Relaxed structures from a DFT study of an O vacancy near the interface of amorphous HfO2 on amorphous InGaZn4O7

They can include metastable forms and reference structures, such as a clean host or a free molecule. Learned potentials proposed many of the starting structures, and made any amorphous part.

A reaction's end (Ga11H2Hf40In11O156Zn44, charge +2), relaxed in r2SCAN:
264
Lattice="11 0 0 0 11 0 0 0 26.5684" pbc="T T T"
O 4.388 8.602 0.139
O 2.95 6.453 0.644
O 10.959 7.101 0.563
In 1.463 2.489 0.852
O 6.78 8.942 0.894
O 9.704 9.473 0.883
Zn 0.141 10.764 1.037
Zn 7.326 7.072 1.083
O 6.152 5.521 1.316
Zn 5.876 1.749 1.416
Zn 2.81 8.347 1.376
O 1.292 4.453 1.472
O 1.832 9.941 1.512
In 7.976 10.485 1.588
O 5.147 10.937 1.555
Zn 4.393 5.977 1.948
O 10.845 1.53 2.045
Zn 3.302 0.017 2.177
Zn 10.151 7.911 2.168
O 7.764 1.385 2.38
Zn 5.526 9.09 2.447
O 2.601 1.822 2.493
O 5.377 3.186 2.594
O 8.898 4.05 2.629
Zn 6.923 4.28 2.611
Ga 9.287 2.287 2.793
O 8.414 7.202 2.773
O 4.194 7.791 2.836
Zn 1.447 5.121 3.22
O 3.42 5.401 3.619
O 7.019 9.882 3.584
Zn 0.97 1.769 3.724
In 3.71 3.176 3.741
O 0.092 6.446 3.685
O 10.204 9.111 3.938
In 9.041 5.624 4.047
O 3.929 10.577 4.063
Zn 5.76 0.168 4.353
Zn 8.182 8.598 4.417
O 1.692 3.468 4.47
Ga 3.567 7.079 4.506
O 9.932 1.809 4.554
O 7.085 4.781 4.551
O 2.129 8.336 4.614
Ga 0.35 7.903 4.791
Zn 10.089 10.864 4.795
O 5.007 2.017 5.043
O 1.197 0.255 5.155
Ga 2.682 10.015 5.21
Zn 6.403 3.253 5.397
O 8.14 7.092 5.654
O 4.941 7.381 5.683
O 9.992 4.889 5.835
Zn 6.376 6.116 5.796
Zn 1.021 4.654 5.911
Zn 9.53 2.995 6.121
O 8.927 10.246 6.227
O 2.29 6.064 6.332
O 5.986 10.764 6.379
O 0.017 7.856 6.605
Zn 4.613 1.192 6.725
Ga 1.101 1.374 6.66
O 7.732 2.314 6.717
O 5.38 4.604 6.823
Zn 5.348 8.925 6.758
Ga 7.682 0.387 6.943
O 3.24 9.452 6.933
O 0.435 3.04 7.018
In 9.384 6.458 7.217
O 2.785 1.11 7.383
Zn 3.714 5.362 7.443
Zn 1.993 7.699 7.52
Zn 10.32 9.515 7.524
O 10.912 0.461 7.752
In 6.441 3.569 8.32
O 7.83 5.228 8.278
O 6.334 8.231 8.357
O 5.139 1.937 8.464
Ga 2.612 10.511 8.471
Zn 0.744 4.045 8.748
O 1.259 9.232 8.726
O 7.638 0.149 8.763
O 9.367 8.119 8.85
O 2.653 4.176 8.883
O 10.469 5.494 8.873
O 3.435 6.963 8.871
Zn 3.296 2.362 9.219
Ga 0.129 1.16 9.447
Zn 4.643 8.368 9.488
Zn 5.755 0.49 9.581
O 4.128 10.263 9.609
In 6.726 6.401 9.654
O 1.933 0.864 9.837
Zn 8.979 4.271 9.804
In 7.682 9.284 9.85
O 10.561 2.859 9.904
O 5.322 4.869 9.996
Ga 10.035 6.822 10.123
O 7.408 3.072 10.204
O 10.067 0.034 10.426
Zn 8.202 1.323 10.493
In 3.304 5.541 10.452
In 0.245 9.324 10.569
O 8.52 6.046 10.893
O 6.093 8.001 10.88
O 0.546 7.295 11.022
O 4.086 2.16 11.052
O 6.888 10.97 11.133
Zn 5.677 3.4 11.357
O 9.026 8.838 11.47
In 3.422 0.089 11.561
Zn 10.639 2.811 11.956
H 10.457 4.477 11.993
O 2.23 4.672 12.045
O 1.731 9.851 11.976
O 3.789 6.907 12.088
Zn 2.172 7.971 12.216
O 9.054 1.629 12.33
Zn 9.308 10.639 12.298
Zn 2.704 2.743 12.368
Zn 8.364 7.353 12.575
Ga 5.208 7.995 12.645
O 4.751 9.785 12.586
H 8.667 4.427 12.74
O 0.992 1.892 12.958
Zn 0.471 5.511 13.021
Zn 6.385 10.832 13.012
O 5.181 4.066 13.132
O 6.618 7.064 13.428
O 3.699 0.967 13.492
O 8.252 4.164 13.577
Zn 3.478 5.168 13.589
O 1.427 7.132 13.743
O 6.548 1.695 13.784
O 9.661 6.617 13.841
O 10.257 9.982 13.837
Zn 1.055 10.955 13.77
Ga 8.289 2.282 13.912
Zn 6.472 5.149 13.978
O 2.963 3.269 14.341
O 7.258 9.62 14.256
Zn 10.791 8.14 14.36
Zn 4.078 10.287 14.631
Hf 4.802 2.287 14.683
O 10.933 4.304 14.664
O 4.569 8.236 14.685
O 2.18 9.729 14.888
Hf 1.165 2.755 14.999
O 9.372 1.526 15.181
Hf 9.33 5.311 15.441
O 3.152 5.785 15.422
Hf 2.59 7.725 15.438
Hf 8.815 10.318 15.397
O 1.051 0.911 15.614
O 7.305 5.902 15.603
Hf 6.557 7.864 15.557
O 4.793 0.725 16.009
O 5.114 3.807 16.018
O 8.539 8.329 16.101
O 8.232 3.747 16.165
O 0.676 7.783 16.151
O 7.586 0.455 16.534
O 10.383 9.947 16.559
O 1.859 3.37 16.804
Hf 1.399 10.343 16.918
O 5.412 6.609 16.996
O 5.918 9.136 17.004
Hf 3.403 4.691 17.134
Hf 8.764 2.074 17.231
O 9.827 6.033 17.219
O 2.939 8.822 17.173
Hf 6.614 4.713 17.374
Hf 10.202 8.04 17.523
Hf 5.877 0.106 17.668
O 2.014 0.778 18.103
O 10.242 3.514 18.065
Hf 4.506 7.953 18.193
O 10.195 1.01 18.262
O 7.265 2.884 18.305
O 3.004 6.287 18.314
Hf 0.921 2.353 18.531
O 4.901 4.289 18.489
O 0.411 9.432 18.644
O 7.66 5.8 18.738
O 8.79 8.691 18.911
O 7.519 0.321 18.995
O 4.749 9.915 18.952
O 5.119 1.518 19.209
O 2.32 3.848 19.213
Hf 9.529 5.105 19.22
O 0.322 6.916 19.327
Hf 9.377 10.629 19.583
O 5.649 7.454 19.833
Hf 4.193 3.251 20.088
Hf 1.841 5.703 20.105
Hf 7.203 1.997 20.324
Hf 7.673 7.734 20.305
O 8.64 3.64 20.39
Hf 1.088 8.792 20.405
O 0.626 2.016 20.516
O 2.76 7.585 20.65
O 2.406 10.339 20.576
Hf 4.362 10.991 20.555
O 10.942 4.697 20.734
O 8.987 1.139 20.846
O 8.978 6.421 20.926
O 5.9 3.433 21.106
O 10.88 10.355 21.062
O 3.34 1.695 21.176
O 3.576 5.01 21.197
O 8.354 9.533 21.283
O 6.169 0.531 21.433
Hf 10.011 2.748 21.588
Hf 4.696 7.384 21.678
Hf 1.588 0.743 21.849
O 4.713 9.455 21.883
O 10.954 7.983 22.074
O 6.716 7.997 22.168
O 1.406 5.934 22.314
Hf 10.207 5.911 22.482
O 7.853 2.533 22.674
O 5.749 5.89 22.651
Hf 6.581 10.05 22.729
O 1.721 3.227 22.941
Hf 9.892 9.869 22.863
O 10.835 1.156 22.95
Hf 6.54 4.069 22.976
O 1.619 9.718 23.008
Hf 2.941 4.656 23.137
O 10.301 3.951 23.213
O 8.274 5.484 23.432
O 3.578 7.306 23.37
Hf 1.545 7.703 23.467
O 4.62 3.476 23.633
O 8.281 10.879 23.575
O 2.372 0.983 23.788
O 8.845 8.254 23.784
Hf 7.109 7.073 24.092
O 5.719 0.579 24.235
Hf 0.528 2.469 24.498
O 10.964 6.71 24.486
O 6.045 8.882 24.512
Hf 7.752 1.505 24.664
O 2.457 5.675 24.844
O 10.772 9.678 24.758
Hf 4.053 1.877 24.855
Zn 9.129 4.144 24.907
O 7.178 3.573 24.975
Hf 1.834 10.424 25.004
O 9.538 2.087 25.116
O 5.604 6.106 25.26
O 2.14 8.407 25.296
Hf 3.918 7.151 25.461
O 2.386 2.912 25.586
Hf 9.852 8.083 25.644
O 10.972 4.099 25.746
O 3.656 0.02 25.781
O 8.196 6.975 25.908
O 0.812 0.876 26.06
Hf 5.547 10.173 26.058
Zn 5.888 4.385 26.249
O 7.254 0.406 26.348
O 5.098 2.591 26.386
Hf 1.091 5.627 26.396

A reaction's end (Ga11H2Hf40In11O156Zn44, charge +2), relaxed in r2SCAN:
264
Lattice="11 0 0 0 11 0 0 0 26.5684" pbc="T T T"
O 4.404 8.595 0.116
O 2.966 6.446 0.636
O 10.965 7.114 0.552
In 1.475 2.517 0.847
O 6.773 8.96 0.909
O 9.709 9.489 0.881
Zn 0.14 10.786 1.036
Zn 7.312 7.087 1.08
O 6.147 5.533 1.309
Zn 2.853 8.351 1.398
O 1.862 9.957 1.405
Zn 5.849 1.776 1.466
O 1.296 4.475 1.49
O 5.15 10.953 1.539
In 7.978 10.502 1.592
O 10.825 1.563 2.017
Zn 4.386 5.952 1.979
Zn 3.301 0.032 2.163
Zn 10.15 7.919 2.169
O 7.743 1.419 2.328
O 2.589 1.832 2.49
Zn 5.529 9.113 2.477
O 5.3 3.248 2.573
O 8.848 4.074 2.615
Zn 6.873 4.303 2.656
O 8.401 7.235 2.74
Ga 9.259 2.317 2.778
O 4.221 7.781 2.847
Zn 1.422 5.139 3.257
O 3.393 5.413 3.647
O 7.008 9.932 3.593
Zn 0.936 1.787 3.695
O 0.064 6.476 3.66
In 3.678 3.182 3.78
O 10.197 9.145 3.921
In 8.99 5.657 4.024
O 3.911 10.557 4.044
Zn 5.726 0.148 4.424
Zn 8.169 8.644 4.413
O 9.89 1.821 4.536
O 1.665 3.461 4.507
Ga 3.587 7.086 4.544
O 2.129 8.333 4.548
O 7.045 4.805 4.588
Ga 0.347 7.93 4.771
Zn 10.059 10.88 4.816
O 5.002 2.001 5.03
O 1.173 0.275 5.091
Ga 2.638 10.014 5.18
Zn 6.348 3.286 5.446
O 8.141 7.131 5.591
O 9.962 4.879 5.766
O 4.941 7.383 5.752
Zn 0.968 4.669 5.962
Zn 6.399 6.097 5.971
Zn 9.484 3.008 6.11
O 8.877 10.252 6.231
O 2.254 6.072 6.358
O 5.931 10.776 6.458
Ga 1.091 1.431 6.573
O 0.012 7.91 6.577
Zn 4.608 1.272 6.764
O 7.706 2.329 6.761
O 5.283 4.502 6.827
Zn 5.182 8.937 6.886
O 3.096 9.453 6.922
Ga 7.651 0.395 6.964
O 0.367 3.042 7.045
In 9.37 6.471 7.133
O 2.755 1.16 7.317
Zn 3.626 5.255 7.426
Zn 10.284 9.495 7.548
O 10.922 0.435 7.645
Zn 1.884 7.654 7.626
O 7.581 5.483 7.974
In 6.514 3.639 8.369
Ga 2.481 10.54 8.419
O 5.135 2.043 8.499
O 10.693 5.694 8.594
O 6.096 8.367 8.568
O 7.66 0.166 8.8
Zn 0.603 4.036 8.831
O 9.248 8.108 8.829
O 1.14 9.244 8.836
O 2.579 4.202 8.906
O 3.357 7.068 8.98
Zn 3.233 2.379 9.161
Ga 0.095 1.177 9.301
O 4.063 10.451 9.443
Zn 5.731 0.497 9.472
In 6.668 6.46 9.559
Zn 4.451 8.528 9.748
O 1.887 0.897 9.756
Ga 10.027 6.718 9.939
In 7.646 9.291 9.881
O 10.663 2.81 10.046
O 5.309 4.888 9.972
O 7.273 3.021 10.367
In 3.26 5.574 10.439
O 10.098 0.189 10.505
Zn 8.14 1.251 10.539
In 0.133 9.32 10.731
O 8.556 5.983 10.826
O 0.407 7.21 11.044
O 3.884 2.23 11.094
O 6.532 7.846 11.096
O 6.683 10.957 11.13
Zn 5.49 3.391 11.341
O 9.089 8.899 11.448
In 3.372 0.125 11.464
Zn 8.361 4.176 11.453
O 4.237 9.126 11.701
Zn 10.639 1.807 11.803
H 10.663 4.231 11.756
O 2.035 4.78 12.022
O 1.64 9.999 12.019
Zn 2.457 2.894 12.226
O 3.966 6.584 12.223
Zn 2.599 8.265 12.307
Zn 8.353 7.319 12.427
O 8.864 1.498 12.455
H 10.377 4.266 12.462
Ga 5.31 7.848 12.602
Zn 8.868 10.463 12.569
Zn 0.589 6.029 12.667
Zn 6.227 0.154 13.026
O 1.065 1.741 13.003
O 5.178 4.027 13.163
O 4.311 0.548 13.368
O 8.301 4.179 13.392
Zn 3.506 5.14 13.559
O 6.72 7.06 13.554
O 9.814 6.601 13.683
O 1.587 7.426 13.652
Zn 1.05 10.851 13.825
Zn 6.567 5.069 13.916
O 7.451 9.945 13.94
O 10.283 9.957 13.875
O 6.623 1.862 14.014
Ga 8.363 2.414 14.08
O 2.98 3.07 14.192
Zn 10.81 8.159 14.359
O 4.653 8.353 14.53
Hf 4.836 2.339 14.722
O 10.863 4.136 14.661
Zn 4.156 10.29 14.912
Hf 1.167 2.7 14.996
O 2.248 9.781 14.989
O 9.462 1.463 15.236
Hf 9.346 5.267 15.263
O 3.124 5.759 15.39
Hf 2.607 7.717 15.441
Hf 8.848 10.303 15.427
O 7.298 5.805 15.628
Hf 6.528 7.746 15.598
O 1.048 0.895 15.696
O 8.267 3.637 16.033
O 5.1 3.824 16.036
O 8.464 8.32 15.991
O 4.768 0.796 16.103
O 0.713 7.668 16.101
O 7.617 0.422 16.567
O 10.421 9.832 16.596
O 1.937 3.347 16.759
O 5.878 9.161 16.944
O 5.378 6.629 16.958
Hf 1.419 10.332 16.975
O 9.784 5.975 17.066
Hf 8.844 2.046 17.219
Hf 3.418 4.715 17.151
O 2.979 8.826 17.167
Hf 6.67 4.656 17.364
Hf 10.262 7.924 17.53
Hf 5.907 0.122 17.691
O 10.276 3.474 18.052
O 2.074 0.75 18.163
Hf 4.517 7.974 18.21
O 10.268 0.941 18.25
O 7.323 2.885 18.271
O 3.017 6.321 18.318
Hf 0.973 2.337 18.513
O 4.943 4.324 18.485
O 7.701 5.794 18.689
O 0.547 9.264 18.665
O 8.835 8.663 18.872
O 7.541 0.327 19.02
O 4.789 9.926 18.979
O 0.206 6.683 19.146
O 5.17 1.544 19.218
O 2.349 3.875 19.168
Hf 9.587 5.11 19.164
Hf 9.375 10.615 19.596
O 5.675 7.446 19.826
Hf 4.233 3.291 20.086
Hf 1.82 5.696 20.1
Hf 7.245 2.027 20.335
Hf 7.707 7.732 20.292
O 8.674 3.654 20.374
O 0.661 2.054 20.496
Hf 1.185 8.908 20.495
Hf 4.423 0.039 20.576
O 2.756 7.584 20.646
O 2.461 10.417 20.635
O 10.958 4.688 20.746
O 9.025 1.161 20.83
O 8.986 6.41 20.915
O 5.934 3.47 21.097
O 10.902 10.411 21.052
O 3.396 1.749 21.181
O 3.561 4.99 21.199
O 8.394 9.53 21.257
O 6.215 0.556 21.449
Hf 10.038 2.78 21.579
Hf 4.728 7.398 21.683
Hf 1.626 0.845 21.877
O 4.751 9.473 21.876
O 10.987 7.974 22.031
O 6.746 8.008 22.156
O 1.416 5.917 22.31
Hf 10.205 5.921 22.484
O 5.77 5.904 22.631
O 7.869 2.558 22.654
Hf 6.621 10.054 22.733
O 1.714 3.16 22.899
Hf 9.948 9.884 22.872
O 10.854 1.175 22.956
Hf 6.553 4.085 22.985
O 1.58 9.706 22.996
Hf 2.919 4.614 23.134
O 10.314 3.967 23.222
O 8.285 5.495 23.437
O 3.601 7.325 23.364
Hf 1.562 7.681 23.468
O 8.322 10.902 23.544
O 4.625 3.482 23.624
O 2.422 0.955 23.794
O 8.877 8.271 23.766
Hf 7.13 7.092 24.093
O 5.744 0.593 24.224
Hf 0.519 2.472 24.519
O 10.966 6.726 24.472
O 6.087 8.902 24.5
Hf 7.763 1.502 24.663
O 2.448 5.681 24.819
O 10.78 9.71 24.78
Hf 4.084 1.878 24.863
Zn 9.139 4.153 24.915
O 7.194 3.575 24.972
Hf 1.856 10.42 25.025
O 9.547 2.098 25.124
O 5.624 6.105 25.237
O 2.152 8.401 25.285
Hf 3.93 7.137 25.46
O 2.401 2.932 25.56
Hf 9.862 8.106 25.651
O 3.681 0.028 25.783
O 10.984 4.111 25.754
O 8.198 7.011 25.903
O 0.832 0.898 26.052
Hf 5.568 10.175 26.068
O 7.298 0.37 26.31
Zn 5.913 4.39 26.263
O 5.129 2.588 26.387
Hf 1.105 5.642 26.41

A reaction's end (Ga11H2Hf40In11O156Zn44, charge +2), relaxed in r2SCAN:
264
Lattice="11 0 0 0 11 0 0 0 26.5684" pbc="T T T"
O 4.429 8.611 0.084
O 2.984 6.466 0.623
O 10.982 7.126 0.552
In 1.51 2.522 0.854
O 6.807 8.985 0.88
O 9.736 9.505 0.882
Zn 0.166 10.803 1.042
Zn 7.335 7.108 1.076
O 6.177 5.548 1.307
Zn 2.868 8.377 1.341
O 1.877 9.971 1.438
Zn 5.866 1.796 1.456
O 1.331 4.489 1.471
O 5.163 10.973 1.528
In 8.008 10.532 1.569
Zn 4.407 5.961 1.943
O 10.856 1.582 2.016
Zn 3.324 0.04 2.186
Zn 10.187 7.942 2.177
O 7.767 1.449 2.305
Zn 5.576 9.161 2.445
O 2.612 1.839 2.506
O 5.314 3.272 2.563
O 8.868 4.095 2.62
Zn 6.891 4.318 2.665
O 8.427 7.261 2.733
Ga 9.286 2.337 2.763
O 4.276 7.824 2.78
Zn 1.461 5.188 3.221
O 3.425 5.471 3.646
O 7.046 9.963 3.58
Zn 0.957 1.807 3.716
O 0.09 6.492 3.668
In 3.702 3.212 3.777
O 10.242 9.154 3.937
In 8.999 5.681 4.024
O 3.94 10.543 4.058
Zn 5.749 0.163 4.429
Zn 8.193 8.66 4.395
O 9.917 1.826 4.518
O 1.686 3.514 4.453
Ga 3.697 7.173 4.452
O 7.056 4.823 4.595
O 2.174 8.319 4.587
Ga 0.381 7.931 4.797
Zn 10.084 10.89 4.818
O 5.008 2.022 5.033
O 1.212 0.29 5.125
Ga 2.667 10.018 5.205
Zn 6.362 3.304 5.465
O 8.17 7.154 5.581
O 4.967 7.392 5.746
O 9.962 4.891 5.762
Zn 0.959 4.674 5.887
Zn 6.434 6.105 6.013
Zn 9.5 3.012 6.08
O 8.908 10.291 6.246
O 5.951 10.8 6.443
Ga 1.121 1.393 6.644
O 2.158 6.01 6.568
O 0.021 7.907 6.6
Zn 4.633 1.294 6.775
O 7.736 2.351 6.77
O 5.303 4.492 6.841
Zn 5.224 8.95 6.892
O 3.135 9.452 6.943
Ga 7.662 0.414 6.981
O 0.394 3.027 6.983
In 9.377 6.484 7.141
O 2.793 1.151 7.392
Zn 3.672 5.261 7.434
Zn 10.285 9.491 7.552
O 10.986 0.388 7.716
Zn 1.948 7.666 7.686
O 7.551 5.531 7.943
In 6.553 3.658 8.402
O 5.186 2.055 8.507
O 6.189 8.387 8.506
Ga 2.544 10.506 8.465
Zn 0.786 4.153 8.617
O 10.484 5.516 8.67
O 7.645 0.191 8.809
O 2.661 4.178 8.943
O 9.307 8.109 8.86
O 1.213 9.212 8.891
O 3.455 7.064 9.031
Zn 3.301 2.359 9.204
Ga 0.139 0.977 9.442
Zn 5.744 0.514 9.507
H 9.846 3.056 9.538
O 4.109 10.428 9.495
In 6.639 6.482 9.561
O 1.927 0.888 9.839
O 10.729 2.776 9.824
Zn 4.56 8.521 9.836
In 7.669 9.312 9.884
O 5.346 4.859 9.998
Ga 9.955 6.655 9.983
O 7.437 3.098 10.391
O 9.973 0.051 10.453
In 3.304 5.564 10.482
Zn 8.153 1.26 10.609
In 0.08 9.219 10.734
O 8.413 6.083 10.86
O 6.305 7.939 11.018
O 3.974 2.195 11.11
O 0.354 7.12 11.066
O 6.704 10.983 11.153
Zn 5.589 3.392 11.372
In 3.337 0.099 11.501
O 9.027 8.873 11.494
Zn 8.543 4.281 11.578
H 10.283 4.26 11.809
O 4.134 9.137 11.812
O 2.047 4.72 12.021
O 1.56 9.976 12.014
Zn 10.56 2.632 12.06
Zn 2.538 2.847 12.232
O 3.947 6.566 12.266
Zn 2.508 8.238 12.339
O 8.974 1.57 12.466
Zn 8.348 7.36 12.52
Zn 8.98 10.541 12.531
Ga 5.253 7.861 12.642
Zn 0.499 5.846 12.682
O 1.016 1.814 12.94
Zn 6.208 0.118 13.034
O 5.162 4.013 13.177
O 4.295 0.547 13.392
O 8.231 4.19 13.506
O 6.695 7.079 13.547
Zn 3.474 5.119 13.572
O 9.77 6.582 13.716
O 1.539 7.309 13.652
Zn 0.997 10.884 13.767
Zn 6.514 5.088 13.947
O 10.277 9.93 13.888
O 7.492 9.964 13.897
O 6.613 1.838 13.994
Ga 8.339 2.399 14.1
O 2.985 3.043 14.211
Zn 10.815 8.128 14.336
O 10.869 4.142 14.602
O 4.64 8.34 14.569
Hf 4.841 2.327 14.735
O 2.211 9.736 14.931
Zn 4.107 10.281 14.915
Hf 1.165 2.696 14.986
O 9.45 1.477 15.268
Hf 9.323 5.227 15.266
O 3.117 5.738 15.405
Hf 2.582 7.694 15.426
Hf 8.828 10.303 15.414
O 1.059 0.867 15.62
O 7.284 5.817 15.647
Hf 6.509 7.742 15.619
O 8.438 8.335 16.005
O 4.746 0.781 16.114
O 8.244 3.639 16.101
O 5.103 3.812 16.057
O 0.699 7.685 16.111
O 7.575 0.43 16.54
O 10.397 9.843 16.6
O 1.912 3.338 16.756
Hf 1.397 10.312 16.931
O 5.367 6.623 16.98
O 5.87 9.154 16.964
O 9.769 5.973 17.066
O 2.969 8.826 17.143
Hf 3.409 4.699 17.16
Hf 8.803 2.024 17.259
Hf 6.665 4.676 17.387
Hf 10.236 7.928 17.519
Hf 5.89 0.119 17.69
O 2.043 0.739 18.115
O 10.268 3.47 18.07
Hf 4.491 7.975 18.213
O 10.266 0.945 18.254
O 7.316 2.922 18.322
O 2.998 6.315 18.312
Hf 0.963 2.329 18.509
O 4.936 4.334 18.5
O 7.701 5.834 18.718
O 0.534 9.262 18.654
O 8.823 8.676 18.872
O 7.567 0.38 18.985
O 4.777 9.925 18.985
O 0.199 6.682 19.143
O 5.16 1.542 19.216
O 2.353 3.869 19.159
Hf 9.593 5.114 19.164
Hf 9.377 10.619 19.597
O 5.662 7.444 19.82
Hf 4.231 3.289 20.09
Hf 1.823 5.698 20.087
Hf 7.702 7.708 20.267
Hf 7.254 2.046 20.35
O 8.679 3.675 20.404
O 0.675 2.05 20.496
Hf 1.185 8.911 20.475
Hf 4.426 0.042 20.58
O 2.763 7.591 20.623
O 2.461 10.421 20.622
O 10.973 4.688 20.742
O 9.035 1.172 20.832
O 9.003 6.421 20.917
O 10.907 10.415 21.047
O 5.93 3.477 21.104
O 3.401 1.748 21.193
O 3.555 4.992 21.194
O 8.389 9.54 21.253
O 6.229 0.553 21.434
Hf 10.059 2.787 21.575
Hf 4.731 7.407 21.676
Hf 1.632 0.84 21.879
O 4.762 9.476 21.876
O 10.996 7.989 22.03
O 6.757 7.999 22.137
O 1.42 5.933 22.307
Hf 10.213 5.927 22.48
O 5.761 5.912 22.632
O 7.856 2.556 22.656
Hf 6.651 10.044 22.704
O 1.708 3.172 22.897
Hf 9.956 9.893 22.867
O 10.861 1.178 22.958
Hf 6.553 4.098 22.986
O 1.595 9.725 22.993
Hf 2.917 4.621 23.126
O 10.313 3.975 23.219
O 8.287 5.504 23.429
O 3.6 7.349 23.357
Hf 1.564 7.698 23.466
O 8.331 10.908 23.54
O 4.625 3.496 23.623
O 2.432 0.972 23.792
O 8.886 8.28 23.762
Hf 7.144 7.101 24.087
O 5.749 0.614 24.224
Hf 0.522 2.482 24.522
O 10.974 6.735 24.473
O 6.109 8.917 24.48
Hf 7.77 1.516 24.644
O 2.459 5.695 24.81
O 10.791 9.714 24.771
Hf 4.093 1.891 24.86
Zn 9.143 4.167 24.914
O 7.2 3.588 24.97
Hf 1.867 10.435 25.016
O 9.553 2.109 25.122
O 5.638 6.117 25.235
O 2.157 8.415 25.288
Hf 3.945 7.149 25.439
O 2.403 2.947 25.558
O 10.985 4.129 25.749
Hf 9.875 8.116 25.651
O 3.688 0.04 25.78
O 8.214 7.015 25.896
Hf 5.585 10.196 26.042
O 0.845 0.906 26.051
O 7.307 0.394 26.3
Zn 5.93 4.403 26.263
O 5.127 2.611 26.388
Hf 1.114 5.653 26.395
